Relaxed structures from a DFT study of C at the Σ9 (221)[1-10] symmetric tilt grain boundary in bcc Mo

They can include metastable forms and reference structures, such as a clean host or a free molecule. Learned potentials proposed many of the starting structures, and made any amorphous part.

A bicrystal and its third vector (CMo144), relaxed in r2SCAN:
145
Lattice="6.6838 6.6838 -0.0127 -6.6838 6.6838 -0.0024 -0.0198 -0.0292 25.7557" pbc="T T T"
Mo -2.226 5.866 0.533
Mo 2.23 5.868 0.521
Mo 0.001 12.545 0.521
Mo 0.001 4.352 0.565
Mo -2.226 11.035 0.55
Mo 2.227 11.032 0.552
Mo -2.226 2.841 0.979
Mo 2.228 2.841 0.965
Mo 0 9.523 0.962
Mo 0 1.426 1.793
Mo -2.225 8.11 1.777
Mo 2.229 8.108 1.781
Mo -4.453 6.602 2.291
Mo 0.001 6.602 2.295
Mo 4.458 6.603 2.28
Mo -2.227 5.029 2.844
Mo 2.23 5.027 2.831
Mo 0.002 11.714 2.832
Mo -2.226 10.267 3.247
Mo 2.228 10.267 3.249
Mo 0.001 3.585 3.264
Mo -4.453 8.785 3.804
Mo 0.002 8.786 3.806
Mo 4.457 8.786 3.806
Mo 0.003 0.634 4.38
Mo -2.228 7.316 4.366
Mo 2.229 7.317 4.367
Mo -4.455 5.813 4.887
Mo 0.002 5.814 4.887
Mo 4.458 5.813 4.874
Mo -2.226 4.329 5.402
Mo 2.23 4.328 5.39
Mo 0.002 11.012 5.39
Mo 0.003 2.841 5.929
Mo -2.226 9.524 5.916
Mo 2.227 9.523 5.918
Mo -4.453 8.043 6.438
Mo 0.001 8.04 6.44
Mo 4.459 8.042 6.438
Mo -2.227 6.553 6.986
Mo 2.232 6.55 6.974
Mo 0.004 13.236 6.976
Mo -4.456 5.072 7.512
Mo 0.001 5.069 7.516
Mo 4.46 5.072 7.5
Mo -2.229 3.577 8.019
Mo 2.233 3.576 8.012
Mo 0 10.264 8.013
Mo 0.007 2.096 8.545
Mo -2.225 8.79 8.529
Mo 2.229 8.785 8.532
Mo -4.451 7.288 9.082
Mo 0.007 7.302 9.065
Mo 4.46 7.284 9.074
Mo -2.225 5.816 9.605
Mo 2.23 5.811 9.589
Mo 0.003 12.498 9.598
Mo -0.003 4.334 10.134
Mo 2.218 11.017 10.14
Mo -2.223 11.014 10.154
Mo -2.221 2.819 10.625
Mo 2.224 2.854 10.647
Mo 0.004 9.538 10.65
Mo 0.009 1.431 11.079
Mo -2.234 8.119 11.05
Mo 2.241 8.116 11.067
Mo 0.02 6.513 11.737
Mo 4.449 6.493 11.748
Mo -4.456 6.484 11.781
Mo -2.299 4.916 12.08
Mo 2.249 5.011 12.083
Mo -0.009 11.723 12.09
Mo -0.029 0.79 13.418
Mo 2.208 2.292 13.428
C -0.896 5.737 13.442
Mo -2.224 7.443 13.386
Mo 2.207 7.448 13.403
Mo -0.006 9.028 13.419
Mo -2.26 2.278 13.454
Mo -0.022 3.855 13.901
Mo -2.239 10.454 13.851
Mo 2.166 10.468 13.859
Mo 2.247 5.192 14.688
Mo -0.031 11.895 14.682
Mo -2.418 5.152 14.792
Mo -0.03 6.683 15.111
Mo -4.504 6.738 15.178
Mo 4.429 6.713 15.166
Mo -0.036 1.591 15.75
Mo -2.272 8.281 15.716
Mo 2.191 8.277 15.726
Mo 2.194 3.04 16.149
Mo -0.039 9.711 16.139
Mo -2.269 3.007 16.191
Mo -0.046 4.516 16.713
Mo 4.426 4.519 16.705
Mo -4.527 4.517 16.754
Mo -2.264 6 17.297
Mo 2.183 5.988 17.26
Mo -0.043 12.668 17.269
Mo -4.495 7.493 17.778
Mo -0.039 7.489 17.776
Mo 4.414 7.486 17.784
Mo -0.036 2.291 18.308
Mo -2.268 8.982 18.286
Mo 2.184 8.973 18.294
Mo -2.271 3.778 18.839
Mo 2.185 3.782 18.817
Mo -0.048 10.463 18.829
Mo 4.413 5.265 19.339
Mo -4.502 5.261 19.36
Mo -0.038 5.261 19.356
Mo -0.042 0.072 19.896
Mo -2.27 6.754 19.879
Mo 2.185 6.752 19.88
Mo -4.495 8.236 20.4
Mo -0.041 8.232 20.398
Mo 4.413 8.234 20.402
Mo -0.042 3.047 20.929
Mo -2.273 9.729 20.914
Mo 2.184 9.727 20.919
Mo -2.269 4.521 21.445
Mo 2.188 4.522 21.432
Mo -0.045 11.202 21.431
Mo -4.499 6.017 21.998
Mo -0.043 6.02 21.997
Mo 4.413 6.018 21.985
Mo -0.041 0.809 22.507
Mo -2.267 7.493 22.491
Mo 2.185 7.494 22.493
Mo -2.27 2.29 23.076
Mo 2.184 2.29 23.06
Mo -0.044 8.974 23.064
Mo -2.271 10.457 23.538
Mo 2.184 10.456 23.539
Mo -0.041 3.773 23.552
Mo 2.184 5.198 23.948
Mo -0.044 11.883 23.948
Mo -2.271 5.196 23.961
Mo -4.496 6.82 24.67
Mo -0.04 6.822 24.681
Mo 4.417 6.822 24.675
Mo -0.041 1.61 24.983
Mo -2.272 8.293 24.967
Mo 2.186 8.294 24.968
